Relaxed structures: P63/mmc Ru(10-10) on Pm-3m LaPd3(100)

3 cells of Ru(10-10) on 2 of LaPd3(100), with [0001] along [010]; the film is strained by +3.3% and −1.9% in the plane and −0.3% along its normal. The learned potential PET-MAD placed the film on the substrate, for up to three pairs of terminations. DFT then relaxed up to 6 Å on each side of the interface, with the rest of the substrate held and the rest of the film rigid, and the same atoms of each slab alone.

The interface (La6Pd18Ru30), relaxed in r2SCAN+rVV10:
54
Lattice="4.1837 0 0 0 8.3675 0 0 0 35.84" pbc="T T F"
Pd 4.179 2.089 6.665
Pd 2.089 4.179 6.665
Pd 4.179 6.273 6.665
Pd 2.089 8.363 6.665
La 0 -0.001 8.584
La 0 4.183 8.584
Pd 2.09 2.09 8.687
Pd 2.09 6.274 8.687
Pd 0.002 2.092 10.745
Pd 2.091 4.183 10.744
Pd 0.002 6.276 10.745
Pd 2.091 8.366 10.744
Pd 2.095 2.091 12.807
La 0.002 4.192 12.792
Pd 2.095 6.275 12.797
La 0.003 8.357 12.792
Pd 0.006 2.091 14.847
Pd 2.097 4.23 14.882
Pd 0.005 6.274 14.901
Pd 2.097 8.319 14.883
Pd 2.099 2.091 16.639
Pd 2.099 6.273 16.861
La 0.008 4.182 17.091
La 0.008 8.366 17.092
Ru 2.107 2.082 19.23
Ru 2.107 4.914 19.317
Ru 2.107 7.616 19.318
Ru 0.015 6.265 20.02
Ru 0.016 0.707 20.067
Ru 0.016 3.455 20.066
Ru 2.108 0.69 21.579
Ru 2.108 3.472 21.579
Ru 2.108 6.265 21.578
Ru 0.016 2.081 22.329
Ru 0.016 4.865 22.314
Ru 0.016 7.665 22.315
Ru 2.108 2.081 23.913
Ru 2.108 4.867 23.899
Ru 2.108 7.663 23.899
Ru 0.016 0.687 24.645
Ru 0.016 3.476 24.645
Ru 0.016 6.265 24.645
Ru 2.107 0.685 26.233
Ru 2.107 3.474 26.233
Ru 2.107 6.264 26.233
Ru 0.017 2.08 26.989
Ru 0.017 4.869 26.989
Ru 0.017 7.659 26.989
Ru 2.108 2.078 28.524
Ru 2.108 4.867 28.524
Ru 2.108 7.657 28.524
Ru 0.012 0.684 29.174
Ru 0.012 3.473 29.174
Ru 0.012 6.262 29.174

The strained slab of P63/mmc Ru(10-10) alone (Ru30), relaxed in r2SCAN+rVV10:
30
Lattice="4.1837 0 0 0 8.3675 0 0 0 23.04" pbc="T T F"
Ru 2.115 2.08 6.584
Ru 2.115 4.87 6.584
Ru 2.115 7.659 6.584
Ru 0.023 0.686 7.295
Ru 0.023 3.475 7.295
Ru 0.023 6.264 7.295
Ru 2.115 0.686 8.811
Ru 2.115 3.475 8.811
Ru 2.115 6.264 8.811
Ru 0.023 2.08 9.573
Ru 0.023 4.87 9.573
Ru 0.023 7.659 9.573
Ru 2.115 2.08 11.146
Ru 2.115 4.869 11.146
Ru 2.115 7.659 11.146
Ru 0.023 0.686 11.888
Ru 0.023 3.475 11.888
Ru 0.023 6.264 11.888
Ru 2.114 0.685 13.476
Ru 2.114 3.474 13.476
Ru 2.114 6.263 13.476
Ru 0.024 2.079 14.232
Ru 0.024 4.869 14.232
Ru 0.024 7.658 14.232
Ru 2.115 2.078 15.767
Ru 2.115 4.867 15.767
Ru 2.115 7.656 15.767
Ru 0.019 0.683 16.418
Ru 0.019 3.473 16.418
Ru 0.019 6.262 16.418

The interface (La6Pd18Ru30), relaxed in r2SCAN+rVV10:
54
Lattice="4.1837 0 0 0 8.3675 0 0 0 35.84" pbc="T T F"
La 0 0.001 6.692
La 0 4.184 6.692
Pd 2.091 2.087 7.075
Pd 2.091 6.271 7.075
Pd 0.001 2.091 8.897
Pd 2.091 4.181 8.896
Pd 0.001 6.275 8.897
Pd 2.091 8.364 8.896
Pd 2.089 2.091 11.011
La 4.179 4.182 11.027
Pd 2.089 6.274 11.011
La 4.179 8.366 11.027
Pd 4.148 2.091 13.047
Pd 2.055 4.237 13.093
Pd 4.147 6.275 13.123
Pd 2.055 8.313 13.093
Pd 2.041 2.092 14.956
La 4.112 4.189 15.199
La 4.111 8.362 15.2
Pd 2.018 6.275 15.31
Pd 1.982 0.309 17.098
Pd 1.982 3.876 17.099
Pd 4.025 2.092 17.57
Pd 3.987 6.275 17.559
Ru 1.881 2.093 19.252
Ru 1.845 4.99 19.314
Ru 1.845 7.561 19.312
Ru 3.953 0.708 20.01
Ru 3.953 3.477 20.011
Ru 3.939 6.276 20.13
Ru 1.855 0.686 21.54
Ru 1.855 3.496 21.541
Ru 1.85 6.276 21.64
Ru 3.945 2.091 22.275
Ru 3.944 4.854 22.331
Ru 3.944 7.697 22.331
Ru 1.852 2.092 23.879
Ru 1.851 4.87 23.9
Ru 1.851 7.682 23.9
Ru 3.943 0.698 24.64
Ru 3.943 3.487 24.64
Ru 3.943 6.276 24.64
Ru 1.85 0.696 26.228
Ru 1.85 3.486 26.228
Ru 1.85 6.275 26.228
Ru 3.944 2.091 26.984
Ru 3.944 4.88 26.984
Ru 3.944 7.67 26.984
Ru 1.852 2.089 28.519
Ru 1.852 4.878 28.519
Ru 1.852 7.668 28.519
Ru 3.939 0.695 29.169
Ru 3.939 3.484 29.169
Ru 3.939 6.274 29.169
